Relaxed point defects in Ti4GaN2 (Cmcm)

Each is one defect in a periodic cell, named by the atoms that it adds and removes. Nearby atoms may have rearranged, and its site needn't be the most stable one. Unless it was free, the lattice is the bulk crystal's, which may come from another functional.

Zr in place of one Ti atom (Ga10N20Ti39Zr), relaxed in r2SCAN:
70
Lattice="-7.7852 -5.168 0 7.7852 -5.168 0 0 0 10.7417" pbc="T T T"
Ti -4.646 -5.168 0
Ti -1.559 -5.168 0
Ti 1.559 -5.168 0
Ti 4.646 -5.168 0
Zr 0 0 0
N -3.116 -6.551 0.651
N 3.116 -6.551 0.651
N 0 -6.538 0.653
N -1.597 -1.437 0.67
N 1.597 -1.437 0.67
Ti -1.558 -7.821 1.109
Ti 1.558 -7.821 1.109
Ti -3.131 -2.694 1.117
Ti 0 -2.723 1.12
Ti 3.131 -2.694 1.117
Ga 0 -9.211 2.701
Ti -6.225 -6.088 2.695
Ti -3.121 -6.063 2.691
Ti 0 -6.053 2.69
Ti 3.121 -6.063 2.691
Ti 6.225 -6.088 2.695
Ga -4.69 -4.049 2.691
Ga -1.569 -4.047 2.698
Ga 1.569 -4.047 2.698
Ga 4.69 -4.049 2.691
Ti -1.556 -7.832 4.265
Ti 1.556 -7.832 4.265
Ti -3.119 -2.675 4.264
Ti 0 -2.681 4.264
Ti 3.119 -2.675 4.264
N -3.116 -6.551 4.721
N 3.116 -6.551 4.721
N 0 -6.547 4.721
N -1.556 -1.391 4.727
N 1.556 -1.391 4.727
Ti -4.678 -5.168 5.371
Ti -1.561 -5.168 5.371
Ti 1.561 -5.168 5.371
Ti 4.678 -5.168 5.371
Ti 0 0 5.371
N -1.556 -8.945 6.015
N 1.556 -8.945 6.015
N -3.116 -3.785 6.02
N 0 -3.789 6.021
N 3.116 -3.785 6.02
Ti -3.119 -7.661 6.477
Ti 0 -7.655 6.478
Ti 3.119 -7.661 6.477
Ti -1.556 -2.504 6.476
Ti 1.556 -2.504 6.476
Ga -1.569 -6.289 8.044
Ga 1.569 -6.289 8.044
Ti -6.225 -4.248 8.047
Ti 6.225 -4.248 8.047
Ga 0 -1.125 8.04
Ga -4.69 -6.287 8.051
Ga 4.69 -6.287 8.051
Ti -3.121 -4.273 8.051
Ti 0 -4.283 8.052
Ti 3.121 -4.273 8.051
Ti -3.131 -7.642 9.625
Ti 0 -7.613 9.622
Ti 3.131 -7.642 9.625
Ti -1.558 -2.515 9.632
Ti 1.558 -2.515 9.632
N -1.597 -8.899 10.072
N 1.597 -8.899 10.072
N -3.116 -3.785 10.091
N 0 -3.798 10.088
N 3.116 -3.785 10.091

Zr in place of one Ga atom (Ga9N20Ti40Zr), relaxed in r2SCAN:
70
Lattice="-7.7852 -5.168 0 7.7852 -5.168 0 0 0 10.7417" pbc="T T T"
Ti -1.555 -5.161 0.005
Ti 1.555 -5.161 0.005
N -3.119 -6.541 0.646
N 0 -6.523 0.627
N 3.119 -6.541 0.646
N -1.574 -1.405 0.614
N 1.574 -1.405 0.614
Ti -1.55 -7.826 1.08
Ti 1.55 -7.826 1.08
Ti -3.124 -2.679 1.11
Ti 0 -2.653 1.092
Ti 3.124 -2.679 1.11
Zr 0 -9.316 2.685
Ti -6.164 -6.128 2.685
Ti 0 -6.07 2.685
Ti 6.164 -6.128 2.685
Ti -3.124 -6.046 2.685
Ti 3.124 -6.046 2.685
Ga -4.734 -4.032 2.685
Ga -1.536 -4.032 2.685
Ga 1.536 -4.032 2.685
Ga 4.734 -4.032 2.685
Ti -1.55 -7.826 4.291
Ti 1.55 -7.826 4.291
Ti -3.124 -2.679 4.261
Ti 0 -2.653 4.279
Ti 3.124 -2.679 4.261
N -3.119 -6.541 4.725
N 0 -6.523 4.744
N 3.119 -6.541 4.725
N -1.574 -1.405 4.757
N 1.574 -1.405 4.757
Ti -4.678 -5.166 5.379
Ti -1.555 -5.161 5.366
Ti 1.555 -5.161 5.366
Ti 4.678 -5.166 5.379
Ti 0 -0.007 5.393
N -1.564 -8.934 6.043
N 1.564 -8.934 6.043
N -3.114 -3.782 6.024
N 0 -3.791 6.028
N 3.114 -3.782 6.024
Ti -3.127 -7.656 6.485
Ti 0 -7.651 6.495
Ti 3.127 -7.656 6.485
Ti -1.558 -2.519 6.498
Ti 1.558 -2.519 6.498
Ga -4.683 -6.284 8.056
Ga -1.572 -6.297 8.056
Ga 1.572 -6.297 8.056
Ga 4.683 -6.284 8.056
Ti -6.224 -4.254 8.056
Ti -3.12 -4.278 8.056
Ti 0 -4.3 8.056
Ti 3.12 -4.278 8.056
Ti 6.224 -4.254 8.056
Ga 0 -1.106 8.056
Ti -3.127 -7.656 9.628
Ti 0 -7.651 9.617
Ti 3.127 -7.656 9.628
Ti -1.558 -2.519 9.615
Ti 1.558 -2.519 9.615
N -1.564 -8.934 10.069
N 1.564 -8.934 10.069
N -3.114 -3.782 10.088
N 0 -3.791 10.085
N 3.114 -3.782 10.088
Ti -4.678 -5.166 10.734
Ti 4.678 -5.166 10.734
Ti 0 -0.007 10.719

Zr in place of one N atom (Ga10N19Ti40Zr), relaxed in r2SCAN:
70
Lattice="-7.7852 -5.168 0 7.7852 -5.168 0 0 0 10.7417" pbc="T T T"
N -3.171 -6.547 0.596
N 3.171 -6.547 0.596
N -1.567 -1.369 0.642
N 1.567 -1.369 0.642
Ti -1.607 -7.871 1.098
Ti 1.607 -7.871 1.098
Zr 0 -5.495 1.081
Ti -3.12 -2.667 1.1
Ti 3.12 -2.667 1.1
Ti 0 -2.577 1.079
Ga 0 -9.166 2.691
Ti -6.239 -6.056 2.698
Ti -3.049 -6.084 2.667
Ti 3.049 -6.084 2.667
Ti 6.239 -6.056 2.698
Ga -4.652 -4.068 2.677
Ga 4.652 -4.068 2.677
Ga -1.543 -4.032 2.738
Ga 1.543 -4.032 2.738
Ti 0 -6.259 3.079
Ti -1.584 -7.927 4.332
Ti 1.584 -7.927 4.332
Ti -3.118 -2.681 4.254
Ti 0 -2.682 4.276
Ti 3.118 -2.681 4.254
N -3.114 -6.581 4.722
N 3.114 -6.581 4.722
N -1.564 -1.399 4.724
N 1.564 -1.399 4.724
N 0 -6.644 4.969
Ti -4.661 -5.206 5.36
Ti -1.577 -5.197 5.41
Ti 1.577 -5.197 5.41
Ti 4.661 -5.206 5.36
Ti 0 -0.045 5.394
N -3.103 -3.802 5.989
N 0 -3.798 6.043
N 3.103 -3.802 5.989
N -1.558 -9.017 6.063
N 1.558 -9.017 6.063
Ti -3.117 -7.708 6.474
Ti 3.117 -7.708 6.474
Ti -1.553 -2.514 6.472
Ti 1.553 -2.514 6.472
Ti 0 -7.759 6.575
Ga -4.656 -6.321 8.028
Ga -1.574 -6.284 7.988
Ga 1.574 -6.284 7.988
Ga 4.656 -6.321 8.028
Ti -3.152 -4.251 8.008
Ti 3.152 -4.251 8.008
Ga 0 -1.158 8.043
Ti -6.222 -4.336 8.073
Ti 0 -4.285 8.071
Ti 6.222 -4.336 8.073
Ti -3.079 -7.657 9.589
Ti 0 -7.669 9.598
Ti 3.079 -7.657 9.589
Ti -1.562 -2.475 9.613
Ti 1.562 -2.475 9.613
N -3.213 -3.716 10.046
N 3.213 -3.716 10.046
N -1.55 -8.95 10.077
N 1.55 -8.95 10.077
N 0 -3.812 10.109
Ti -1.918 -5.158 10.366
Ti 1.918 -5.158 10.366
Ti 0 -10.317 10.729
Ti -4.737 -5.175 10.733
Ti 4.737 -5.175 10.733
